Relaxed structures from a DFT study of Zn at the Σ5 (210)[001] symmetric tilt grain boundary in fcc Rh

They can include metastable forms and reference structures, such as a clean host or a free molecule. Learned potentials proposed many of the starting structures, and made any amorphous part.

A periodic cell (Rh149Zn), relaxed in r2SCAN with the first 25 atoms held:
150
Lattice="9.5015 -4.2492 0 0 8.4984 0 0 0 26.248" pbc="T T T"
Rh 6.651 -1.635 1.146
Rh 0.95 2.614 1.146
Rh 4.751 2.614 1.146
Rh 8.551 2.614 1.146
Rh 2.85 6.863 1.146
Rh 8.551 -3.368 1.787
Rh 2.85 0.881 1.787
Rh 6.651 0.881 1.787
Rh 0.95 5.13 1.787
Rh 4.751 5.13 1.787
Rh 8.551 -3.421 24.378
Rh 2.85 0.828 24.378
Rh 6.651 0.828 24.378
Rh 0.95 5.077 24.378
Rh 4.751 5.077 24.378
Rh 6.651 -1.704 25.025
Rh 0.95 2.545 25.025
Rh 4.751 2.545 25.025
Rh 8.551 2.545 25.025
Rh 2.85 6.794 25.025
Rh 0.95 0.021 26.214
Rh 4.751 0.021 26.214
Rh 8.551 0.021 26.214
Rh 2.85 4.27 26.214
Rh 6.651 4.27 26.214
Rh 4.751 -0.818 2.694
Rh 8.552 -0.82 2.696
Rh 2.85 3.43 2.696
Rh 6.652 3.431 2.695
Rh 0.95 7.679 2.695
Rh 6.651 -2.541 3.58
Rh 0.95 1.708 3.58
Rh 4.751 1.708 3.58
Rh 8.552 1.707 3.58
Rh 2.85 5.957 3.58
Rh 2.85 0.023 4.38
Rh 6.651 0.023 4.38
Rh 0.95 4.271 4.385
Rh 4.751 4.273 4.38
Rh 8.552 4.272 4.38
Rh 4.75 -1.682 5.25
Rh 6.651 2.567 5.25
Rh 8.552 -1.682 5.251
Rh 2.849 2.567 5.251
Rh 0.95 6.816 5.25
Rh 0.951 0.871 6.13
Rh 4.751 0.872 6.129
Rh 8.552 0.87 6.132
Rh 2.851 5.119 6.132
Rh 6.652 5.121 6.129
Rh 2.85 -0.818 6.916
Rh 6.65 -0.818 6.917
Rh 0.95 3.428 6.929
Rh 4.752 3.431 6.917
Rh 8.552 3.431 6.916
Rh 8.552 -2.516 7.802
Rh 2.852 1.733 7.802
Rh 6.652 1.733 7.798
Rh 0.951 5.982 7.799
Rh 4.751 5.982 7.798
Rh 0.951 0.03 8.669
Rh 4.748 0.031 8.668
Rh 8.551 0.026 8.675
Rh 2.852 4.275 8.674
Rh 6.656 4.28 8.668
Rh 6.65 -1.653 9.466
Rh 0.951 2.592 9.474
Rh 4.753 2.596 9.466
Rh 8.554 2.595 9.462
Rh 2.849 6.844 9.462
Rh 6.65 0.871 10.35
Rh 4.752 5.12 10.35
Rh 8.556 -3.383 10.367
Rh 2.846 0.867 10.365
Rh 0.95 5.113 10.353
Rh 4.75 -0.83 11.256
Rh 8.554 -0.833 11.276
Rh 2.849 3.417 11.275
Rh 6.652 3.419 11.256
Rh 0.951 7.667 11.267
Rh 6.649 -2.548 11.899
Rh 0.951 1.674 11.927
Rh 4.754 1.701 11.899
Rh 8.553 1.695 11.899
Rh 2.85 5.945 11.899
Rh 2.85 -0.009 13.066
Rh 6.641 -0.009 13.076
Rh 0.951 4.23 13.087
Rh 4.763 4.239 13.076
Rh 8.554 4.24 13.067
Rh 6.656 -2.581 14.267
Zn 0.949 1.722 14.308
Rh 4.745 1.667 14.267
Rh 8.543 1.671 14.266
Rh 2.858 5.919 14.266
Rh 4.75 -0.851 14.902
Rh 8.52 -0.843 14.912
Rh 2.882 3.406 14.912
Rh 6.654 3.398 14.901
Rh 0.951 7.626 14.923
Rh 8.55 -3.416 15.794
Rh 2.851 0.833 15.794
Rh 6.642 0.851 15.819
Rh 0.95 5.07 15.802
Rh 4.761 5.1 15.819
Rh 6.649 -1.694 16.698
Rh 0.949 2.567 16.702
Rh 4.754 2.556 16.697
Rh 8.554 2.564 16.697
Rh 2.848 6.814 16.697
Rh 0.951 0.004 17.477
Rh 4.754 -0.007 17.509
Rh 8.548 -0.008 17.49
Rh 2.854 4.24 17.49
Rh 6.648 4.242 17.509
Rh 8.554 -2.554 18.358
Rh 2.848 1.696 18.357
Rh 6.654 1.698 18.372
Rh 0.95 5.945 18.364
Rh 4.748 5.946 18.373
Rh 2.848 -0.858 19.247
Rh 6.646 -0.857 19.239
Rh 0.95 3.392 19.248
Rh 4.755 3.392 19.239
Rh 8.554 3.392 19.247
Rh 0.951 0.83 20.028
Rh 4.749 0.829 20.038
Rh 8.55 0.827 20.031
Rh 2.852 5.076 20.031
Rh 6.653 5.079 20.038
Rh 4.75 -1.726 20.92
Rh 8.55 -1.726 20.915
Rh 2.853 2.523 20.915
Rh 6.653 2.523 20.919
Rh 0.95 6.773 20.916
Rh 2.85 -0.025 21.786
Rh 6.652 -0.026 21.785
Rh 0.95 4.22 21.778
Rh 4.75 4.223 21.785
Rh 8.552 4.224 21.786
Rh 6.651 -2.593 22.583
Rh 0.951 1.654 22.585
Rh 4.752 1.657 22.583
Rh 8.553 1.656 22.583
Rh 2.85 5.905 22.583
Rh 4.751 -0.868 23.474
Rh 8.552 -0.87 23.472
Rh 2.851 3.38 23.472
Rh 6.651 3.381 23.473
Rh 0.951 7.628 23.473

A periodic cell (Rh149Zn), relaxed in r2SCAN with the first 25 atoms held:
150
Lattice="9.5015 -4.2492 0 0 8.4984 0 0 0 26.248" pbc="T T T"
Rh 6.651 -1.635 1.146
Rh 0.95 2.614 1.146
Rh 4.751 2.614 1.146
Rh 8.551 2.614 1.146
Rh 2.85 6.863 1.146
Rh 8.551 -3.368 1.787
Rh 2.85 0.881 1.787
Rh 6.651 0.881 1.787
Rh 0.95 5.13 1.787
Rh 4.751 5.13 1.787
Rh 8.551 -3.421 24.378
Rh 2.85 0.828 24.378
Rh 6.651 0.828 24.378
Rh 0.95 5.077 24.378
Rh 4.751 5.077 24.378
Rh 6.651 -1.704 25.025
Rh 0.95 2.545 25.025
Rh 4.751 2.545 25.025
Rh 8.551 2.545 25.025
Rh 2.85 6.794 25.025
Rh 0.95 0.021 26.214
Rh 4.751 0.021 26.214
Rh 8.551 0.021 26.214
Rh 2.85 4.27 26.214
Rh 6.651 4.27 26.214
Rh 4.751 -0.814 2.693
Rh 8.552 -0.816 2.696
Rh 2.85 3.434 2.695
Rh 6.652 3.435 2.694
Rh 0.95 7.682 2.694
Rh 6.65 -2.535 3.58
Rh 0.95 1.711 3.577
Rh 4.751 1.714 3.58
Rh 8.552 1.713 3.579
Rh 2.849 5.962 3.579
Rh 2.85 0.032 4.381
Rh 6.651 0.03 4.382
Rh 0.95 4.277 4.389
Rh 4.75 4.279 4.382
Rh 8.552 4.281 4.381
Rh 4.749 -1.672 5.247
Rh 6.652 2.578 5.247
Rh 8.549 -1.673 5.252
Rh 2.852 2.576 5.253
Rh 0.95 6.827 5.251
Rh 0.951 0.886 6.134
Rh 4.75 0.885 6.125
Rh 8.551 0.882 6.132
Rh 2.852 5.131 6.132
Rh 6.653 5.134 6.124
Rh 2.848 -0.804 6.918
Rh 6.646 -0.804 6.925
Rh 0.95 3.445 6.918
Rh 4.755 3.446 6.925
Rh 8.554 3.446 6.917
Rh 8.554 -2.503 7.809
Rh 2.849 1.746 7.809
Rh 6.655 1.748 7.793
Rh 0.951 5.997 7.802
Rh 4.748 5.997 7.793
Rh 4.754 0.042 8.655
Rh 8.548 0.042 8.675
Rh 0.95 0.054 8.688
Rh 2.854 4.29 8.675
Rh 6.648 4.292 8.655
Rh 6.649 -1.645 9.466
Rh 0.951 2.617 9.465
Rh 4.754 2.605 9.467
Rh 8.554 2.613 9.465
Rh 2.849 6.863 9.466
Rh 6.641 0.897 10.346
Rh 4.761 5.146 10.345
Rh 8.547 -3.372 10.371
Rh 2.854 0.878 10.371
Rh 0.95 5.116 10.365
Rh 0.951 7.667 11.241
Rh 4.75 -0.808 11.263
Rh 8.52 -0.8 11.251
Rh 2.883 3.449 11.251
Rh 6.652 3.441 11.263
Rh 6.655 -2.528 11.904
Rh 4.747 1.721 11.904
Rh 8.543 1.722 11.902
Zn 0.951 1.762 11.858
Rh 2.86 5.971 11.902
Rh 2.854 -0.016 13.108
Rh 6.641 -0.012 13.101
Rh 0.952 4.221 13.089
Rh 4.763 4.238 13.1
Rh 8.55 4.234 13.107
Rh 0.949 1.633 14.239
Rh 6.649 -2.601 14.271
Rh 4.752 1.649 14.271
Rh 8.553 1.643 14.269
Rh 2.849 5.892 14.269
Rh 4.751 -0.873 14.908
Rh 8.554 -0.875 14.889
Rh 2.849 3.374 14.889
Rh 6.653 3.376 14.908
Rh 0.951 7.627 14.895
Rh 8.557 -3.427 15.799
Rh 2.844 0.822 15.799
Rh 6.65 0.825 15.815
Rh 0.95 5.067 15.811
Rh 4.752 5.074 15.815
Rh 6.65 -1.702 16.698
Rh 0.95 2.542 16.691
Rh 4.752 2.547 16.699
Rh 8.554 2.546 16.7
Rh 2.848 6.795 16.701
Rh 0.951 -0.02 17.495
Rh 4.747 -0.019 17.497
Rh 8.551 -0.023 17.491
Rh 2.852 4.226 17.491
Rh 6.656 4.23 17.497
Rh 8.551 -2.567 18.364
Rh 2.85 1.682 18.364
Rh 6.652 1.682 18.368
Rh 0.95 5.93 18.367
Rh 4.751 5.932 18.368
Rh 2.85 -0.872 19.248
Rh 6.65 -0.872 19.247
Rh 0.95 3.375 19.236
Rh 4.752 3.377 19.247
Rh 8.552 3.377 19.248
Rh 0.951 0.815 20.033
Rh 4.751 0.816 20.033
Rh 8.552 0.814 20.031
Rh 2.851 5.064 20.031
Rh 6.652 5.065 20.033
Rh 4.751 -1.735 20.918
Rh 8.552 -1.736 20.916
Rh 2.85 2.514 20.916
Rh 6.652 2.514 20.918
Rh 0.951 6.762 20.917
Rh 2.849 -0.033 21.787
Rh 6.651 -0.033 21.787
Rh 0.95 4.215 21.783
Rh 4.751 4.216 21.787
Rh 8.552 4.216 21.787
Rh 6.652 -2.599 22.583
Rh 8.552 1.65 22.582
Rh 0.95 1.651 22.582
Rh 4.751 1.651 22.583
Rh 2.85 5.899 22.582
Rh 4.751 -0.872 23.473
Rh 8.552 -0.873 23.471
Rh 2.851 3.376 23.471
Rh 6.652 3.377 23.473
Rh 0.95 7.625 23.472

A periodic cell (Rh149Zn), relaxed in r2SCAN with the first 25 atoms held:
150
Lattice="9.5015 -4.2492 0 0 8.4984 0 0 0 26.248" pbc="T T T"
Rh 6.651 -1.635 1.146
Rh 0.95 2.614 1.146
Rh 4.751 2.614 1.146
Rh 8.551 2.614 1.146
Rh 2.85 6.863 1.146
Rh 8.551 -3.368 1.787
Rh 2.85 0.881 1.787
Rh 6.651 0.881 1.787
Rh 0.95 5.13 1.787
Rh 4.751 5.13 1.787
Rh 8.551 -3.421 24.378
Rh 2.85 0.828 24.378
Rh 6.651 0.828 24.378
Rh 0.95 5.077 24.378
Rh 4.751 5.077 24.378
Rh 6.651 -1.704 25.025
Rh 0.95 2.545 25.025
Rh 4.751 2.545 25.025
Rh 8.551 2.545 25.025
Rh 2.85 6.794 25.025
Rh 0.95 0.021 26.214
Rh 4.751 0.021 26.214
Rh 8.551 0.021 26.214
Rh 2.85 4.27 26.214
Rh 6.651 4.27 26.214
Rh 4.751 -0.818 2.693
Rh 8.552 -0.818 2.693
Rh 2.85 3.431 2.694
Rh 6.651 3.431 2.693
Rh 0.95 7.679 2.696
Rh 6.651 -2.539 3.577
Rh 0.95 1.709 3.578
Rh 4.75 1.709 3.577
Rh 8.551 1.71 3.578
Rh 2.85 5.959 3.578
Rh 2.85 0.025 4.378
Rh 6.65 0.026 4.377
Rh 0.949 4.274 4.376
Rh 4.75 4.275 4.377
Rh 8.551 4.275 4.378
Rh 4.751 -1.68 5.247
Rh 8.551 -1.679 5.247
Rh 2.849 2.57 5.247
Rh 6.65 2.569 5.247
Rh 0.949 6.818 5.252
Rh 0.95 0.877 6.128
Rh 4.75 0.876 6.123
Rh 8.551 0.876 6.125
Rh 2.852 5.125 6.125
Rh 6.652 5.125 6.123
Rh 2.851 -0.814 6.912
Rh 6.651 -0.813 6.911
Rh 0.95 3.438 6.914
Rh 4.75 3.436 6.911
Rh 8.549 3.436 6.912
Rh 8.554 -2.511 7.797
Rh 2.848 1.738 7.797
Rh 6.648 1.737 7.8
Rh 0.95 5.988 7.794
Rh 4.753 5.986 7.8
Rh 0.95 0.032 8.666
Rh 4.748 0.033 8.656
Rh 8.552 0.036 8.665
Rh 2.849 4.286 8.665
Rh 6.653 4.282 8.656
Rh 6.649 -1.652 9.455
Rh 0.95 2.607 9.47
Rh 4.752 2.597 9.455
Rh 8.551 2.599 9.46
Rh 2.849 6.848 9.46
Rh 6.649 0.866 10.347
Rh 4.752 5.116 10.347
Rh 8.551 -3.377 10.352
Rh 2.85 0.873 10.353
Rh 0.95 5.136 10.376
Rh 4.757 -0.826 11.247
Rh 8.546 -0.836 11.236
Rh 2.856 3.414 11.235
Rh 6.644 3.423 11.247
Rh 0.95 7.658 11.258
Rh 6.646 -2.55 11.898
Rh 0.949 1.696 11.902
Rh 4.755 1.699 11.898
Rh 8.533 1.707 11.908
Rh 2.868 5.956 11.908
Rh 2.864 0 13.088
Rh 6.648 -0.016 13.089
Zn 0.95 4.215 13.083
Rh 4.756 4.233 13.089
Rh 8.54 4.251 13.088
Rh 6.647 -2.601 14.272
Rh 0.951 1.647 14.266
Rh 4.755 1.647 14.271
Rh 8.534 1.657 14.261
Rh 2.868 5.907 14.261
Rh 4.758 -0.869 14.918
Rh 8.548 -0.877 14.927
Rh 2.856 3.371 14.927
Rh 6.645 3.381 14.918
Rh 0.951 7.616 14.907
Rh 8.553 -3.422 15.812
Rh 2.85 0.827 15.813
Rh 6.65 0.819 15.818
Rh 0.95 5.091 15.791
Rh 4.752 5.069 15.818
Rh 6.649 -1.702 16.709
Rh 4.752 2.547 16.709
Rh 8.552 2.55 16.704
Rh 0.95 2.558 16.694
Rh 2.85 6.799 16.704
Rh 0.951 -0.018 17.499
Rh 4.75 -0.018 17.509
Rh 8.553 -0.014 17.5
Rh 2.85 4.235 17.5
Rh 6.654 4.232 17.509
Rh 8.554 -2.562 18.37
Rh 2.848 1.687 18.37
Rh 6.649 1.686 18.367
Rh 0.95 5.936 18.373
Rh 4.753 5.935 18.366
Rh 0.95 3.384 19.25
Rh 2.852 -0.867 19.253
Rh 6.652 -0.867 19.254
Rh 4.75 3.382 19.254
Rh 8.55 3.382 19.253
Rh 0.951 0.821 20.035
Rh 4.751 0.82 20.04
Rh 8.551 0.82 20.037
Rh 2.852 5.069 20.037
Rh 6.652 5.069 20.04
Rh 4.752 -1.734 20.92
Rh 8.552 -1.733 20.92
Rh 2.851 2.517 20.92
Rh 6.651 2.516 20.92
Rh 0.951 6.764 20.915
Rh 2.85 -0.032 21.789
Rh 6.651 -0.031 21.79
Rh 0.95 4.217 21.791
Rh 4.751 4.218 21.79
Rh 8.552 4.218 21.789
Rh 6.652 -2.597 22.586
Rh 0.951 1.651 22.585
Rh 4.751 1.652 22.586
Rh 8.552 1.652 22.585
Rh 2.851 5.901 22.585
Rh 4.751 -0.872 23.475
Rh 8.552 -0.872 23.474
Rh 2.85 3.377 23.474
Rh 6.652 3.377 23.474
Rh 0.951 7.626 23.472

A periodic cell (Rh149Zn), relaxed in r2SCAN with the first 25 atoms held:
150
Lattice="9.5015 -4.2492 0 0 8.4984 0 0 0 26.248" pbc="T T T"
Rh 6.651 -1.635 1.146
Rh 0.95 2.614 1.146
Rh 4.751 2.614 1.146
Rh 8.551 2.614 1.146
Rh 2.85 6.863 1.146
Rh 8.551 -3.368 1.787
Rh 2.85 0.881 1.787
Rh 6.651 0.881 1.787
Rh 0.95 5.13 1.787
Rh 4.751 5.13 1.787
Rh 8.551 -3.421 24.378
Rh 2.85 0.828 24.378
Rh 6.651 0.828 24.378
Rh 0.95 5.077 24.378
Rh 4.751 5.077 24.378
Rh 6.651 -1.704 25.025
Rh 0.95 2.545 25.025
Rh 4.751 2.545 25.025
Rh 8.551 2.545 25.025
Rh 2.85 6.794 25.025
Rh 0.95 0.021 26.214
Rh 4.751 0.021 26.214
Rh 8.551 0.021 26.214
Rh 2.85 4.27 26.214
Rh 6.651 4.27 26.214
Rh 4.751 -0.814 2.691
Rh 8.549 -0.815 2.693
Rh 2.853 3.434 2.694
Rh 6.651 3.435 2.692
Rh 0.951 7.685 2.694
Rh 6.651 -2.536 3.576
Rh 0.95 1.717 3.582
Rh 4.75 1.713 3.576
Rh 8.549 1.713 3.579
Rh 2.853 5.963 3.579
Rh 2.848 0.031 4.38
Rh 6.647 0.029 4.387
Rh 0.95 4.283 4.371
Rh 4.753 4.279 4.387
Rh 8.553 4.28 4.38
Rh 4.747 -1.674 5.243
Rh 6.653 2.576 5.243
Rh 8.552 -1.674 5.253
Rh 2.849 2.576 5.252
Rh 0.949 6.824 5.25
Rh 0.95 0.888 6.139
Rh 4.755 0.878 6.118
Rh 8.549 0.877 6.13
Rh 2.853 5.127 6.13
Rh 6.647 5.128 6.118
Rh 2.85 -0.808 6.915
Rh 6.648 -0.813 6.917
Rh 4.753 3.436 6.916
Rh 8.552 3.441 6.915
Rh 0.95 3.451 6.918
Rh 8.548 -2.508 7.799
Rh 2.854 1.742 7.798
Rh 6.646 1.754 7.793
Rh 0.95 5.98 7.802
Rh 4.757 6.003 7.793
Rh 0.95 0.039 8.666
Rh 4.751 0.048 8.665
Rh 8.544 0.046 8.669
Rh 2.857 4.294 8.669
Rh 6.651 4.297 8.665
Zn 0.95 2.628 9.438
Rh 6.661 -1.637 9.459
Rh 4.74 2.612 9.459
Rh 8.549 2.614 9.461
Rh 2.853 6.863 9.461
Rh 6.649 0.887 10.348
Rh 4.752 5.136 10.348
Rh 8.552 -3.359 10.356
Rh 2.849 0.889 10.356
Rh 0.95 5.14 10.356
Rh 4.754 -0.814 11.256
Rh 8.548 -0.816 11.266
Rh 2.853 3.434 11.265
Rh 6.647 3.436 11.257
Rh 0.95 7.701 11.257
Rh 6.64 -2.525 11.904
Rh 0.95 1.74 11.879
Rh 4.761 1.726 11.904
Rh 8.545 1.718 11.896
Rh 2.856 5.968 11.896
Rh 2.861 -0.022 13.099
Rh 6.654 -0.007 13.099
Rh 0.951 4.245 13.085
Rh 4.749 4.242 13.099
Rh 8.543 4.227 13.099
Rh 6.649 -2.616 14.271
Rh 0.949 1.642 14.258
Rh 4.751 1.632 14.271
Rh 8.551 1.643 14.269
Rh 2.85 5.892 14.269
Rh 4.754 -0.881 14.908
Rh 8.551 -0.879 14.9
Rh 2.852 3.371 14.9
Rh 6.649 3.368 14.908
Rh 0.951 7.623 14.906
Rh 8.551 -3.431 15.812
Rh 2.85 0.819 15.812
Rh 6.653 0.82 15.818
Rh 0.95 5.07 15.813
Rh 4.748 5.069 15.818
Rh 6.652 -1.708 16.7
Rh 0.95 2.535 16.686
Rh 4.75 2.542 16.7
Rh 8.552 2.542 16.702
Rh 2.85 6.792 16.702
Rh 0.951 -0.025 17.499
Rh 4.751 -0.024 17.5
Rh 8.554 -0.026 17.498
Rh 2.849 4.223 17.497
Rh 6.652 4.225 17.5
Rh 8.553 -2.57 18.368
Rh 2.849 1.68 18.368
Rh 6.652 1.68 18.369
Rh 0.95 5.928 18.369
Rh 4.75 5.929 18.369
Rh 2.85 -0.874 19.25
Rh 6.651 -0.875 19.248
Rh 0.95 3.374 19.247
Rh 4.751 3.375 19.248
Rh 8.552 3.375 19.25
Rh 0.95 0.814 20.035
Rh 4.751 0.814 20.035
Rh 8.552 0.813 20.034
Rh 2.85 5.062 20.034
Rh 6.652 5.063 20.035
Rh 4.751 -1.737 20.919
Rh 8.552 -1.737 20.918
Rh 2.85 2.512 20.918
Rh 6.651 2.512 20.919
Rh 0.951 6.761 20.919
Rh 2.85 -0.035 21.788
Rh 6.651 -0.035 21.787
Rh 0.95 4.215 21.788
Rh 4.751 4.215 21.787
Rh 8.551 4.215 21.788
Rh 6.651 -2.6 22.584
Rh 0.951 1.649 22.583
Rh 4.751 1.649 22.584
Rh 8.552 1.649 22.583
Rh 2.851 5.898 22.583
Rh 4.751 -0.873 23.473
Rh 8.552 -0.873 23.473
Rh 2.851 3.376 23.473
Rh 6.651 3.376 23.473
Rh 0.95 7.625 23.473

A periodic cell (Rh149Zn), relaxed in r2SCAN with the first 25 atoms held:
150
Lattice="9.5015 -4.2492 0 0 8.4984 0 0 0 26.248" pbc="T T T"
Rh 6.651 -1.635 1.146
Rh 0.95 2.614 1.146
Rh 4.751 2.614 1.146
Rh 8.551 2.614 1.146
Rh 2.85 6.863 1.146
Rh 8.551 -3.368 1.787
Rh 2.85 0.881 1.787
Rh 6.651 0.881 1.787
Rh 0.95 5.13 1.787
Rh 4.751 5.13 1.787
Rh 8.551 -3.421 24.378
Rh 2.85 0.828 24.378
Rh 6.651 0.828 24.378
Rh 0.95 5.077 24.378
Rh 4.751 5.077 24.378
Rh 6.651 -1.704 25.025
Rh 0.95 2.545 25.025
Rh 4.751 2.545 25.025
Rh 8.551 2.545 25.025
Rh 2.85 6.794 25.025
Rh 0.95 0.021 26.214
Rh 4.751 0.021 26.214
Rh 8.551 0.021 26.214
Rh 2.85 4.27 26.214
Rh 6.651 4.27 26.214
Rh 4.751 -0.819 2.694
Rh 8.551 -0.819 2.694
Rh 2.851 3.43 2.694
Rh 6.651 3.43 2.694
Rh 0.95 7.679 2.694
Rh 6.651 -2.542 3.579
Rh 0.95 1.707 3.579
Rh 4.751 1.708 3.579
Rh 8.551 1.707 3.579
Rh 2.851 5.956 3.579
Rh 2.85 0.023 4.379
Rh 6.651 0.023 4.38
Rh 0.95 4.272 4.379
Rh 4.75 4.272 4.38
Rh 8.551 4.272 4.379
Rh 4.75 -1.682 5.248
Rh 8.551 -1.683 5.249
Rh 2.849 2.567 5.249
Rh 6.65 2.567 5.248
Rh 0.95 6.815 5.248
Rh 0.95 0.87 6.128
Rh 4.751 0.871 6.128
Rh 8.552 0.87 6.128
Rh 2.85 5.119 6.129
Rh 6.651 5.12 6.128
Rh 2.85 -0.819 6.915
Rh 6.651 -0.819 6.916
Rh 0.95 3.429 6.918
Rh 4.751 3.43 6.916
Rh 8.551 3.43 6.915
Rh 8.553 -2.517 7.798
Rh 2.849 1.732 7.798
Rh 6.652 1.732 7.796
Rh 0.951 5.981 7.797
Rh 4.751 5.981 7.797
Rh 0.95 0.027 8.666
Rh 4.751 0.028 8.664
Rh 8.553 0.026 8.667
Rh 2.849 4.275 8.668
Rh 6.651 4.277 8.664
Rh 6.652 -1.657 9.464
Rh 0.95 2.587 9.478
Rh 4.75 2.592 9.464
Rh 8.552 2.593 9.461
Rh 2.85 6.842 9.462
Rh 6.652 0.867 10.348
Rh 4.748 5.116 10.347
Rh 8.55 -3.384 10.353
Rh 2.851 0.866 10.352
Rh 0.95 5.118 10.353
Rh 4.753 -0.836 11.256
Rh 8.55 -0.834 11.264
Rh 2.852 3.415 11.264
Rh 6.649 3.413 11.256
Rh 0.95 7.666 11.259
Rh 6.649 -2.562 11.898
Rh 0.95 1.692 11.909
Rh 4.752 1.687 11.899
Rh 8.551 1.696 11.9
Rh 2.85 5.946 11.9
Rh 2.861 -0.017 13.079
Rh 6.653 -0.008 13.077
Rh 0.951 4.242 13.089
Rh 4.75 4.241 13.078
Rh 8.542 4.232 13.079
Rh 6.641 -2.579 14.268
Rh 0.949 1.689 14.289
Rh 4.759 1.67 14.268
Rh 8.544 1.666 14.273
Rh 2.856 5.915 14.273
Rh 4.755 -0.859 14.908
Rh 8.549 -0.858 14.899
Rh 2.854 3.391 14.899
Rh 6.647 3.39 14.907
Rh 0.95 7.658 14.907
Rh 8.552 -3.408 15.81
Rh 2.848 0.841 15.81
Rh 6.649 0.839 15.818
Rh 0.949 5.092 15.809
Rh 4.752 5.088 15.817
Rh 6.661 -1.688 16.705
Zn 0.95 2.578 16.727
Rh 4.74 2.561 16.706
Rh 8.549 2.563 16.703
Rh 2.852 6.812 16.703
Rh 0.95 -0.012 17.5
Rh 4.75 -0.004 17.5
Rh 8.545 -0.006 17.497
Rh 2.857 4.243 17.497
Rh 6.652 4.245 17.5
Rh 8.549 -2.561 18.368
Rh 2.853 1.689 18.368
Rh 6.645 1.702 18.373
Rh 0.95 5.927 18.365
Rh 4.757 5.951 18.373
Rh 2.85 -0.863 19.249
Rh 6.649 -0.868 19.248
Rh 0.949 3.396 19.247
Rh 4.753 3.381 19.248
Rh 8.552 3.386 19.249
Rh 0.951 0.832 20.024
Rh 4.755 0.822 20.044
Rh 8.548 0.821 20.033
Rh 2.853 5.07 20.033
Rh 6.647 5.071 20.044
Rh 4.748 -1.728 20.924
Rh 8.552 -1.728 20.916
Rh 2.85 2.522 20.916
Rh 6.653 2.521 20.924
Rh 0.95 6.769 20.917
Rh 2.848 -0.026 21.787
Rh 6.647 -0.028 21.78
Rh 0.95 4.225 21.796
Rh 4.753 4.221 21.78
Rh 8.553 4.223 21.787
Rh 6.652 -2.594 22.587
Rh 0.95 1.659 22.58
Rh 4.75 1.655 22.587
Rh 8.549 1.656 22.584
Rh 2.853 5.905 22.584
Rh 4.751 -0.869 23.476
Rh 8.549 -0.869 23.474
Rh 2.853 3.38 23.474
Rh 6.651 3.381 23.476
Rh 0.951 7.631 23.474
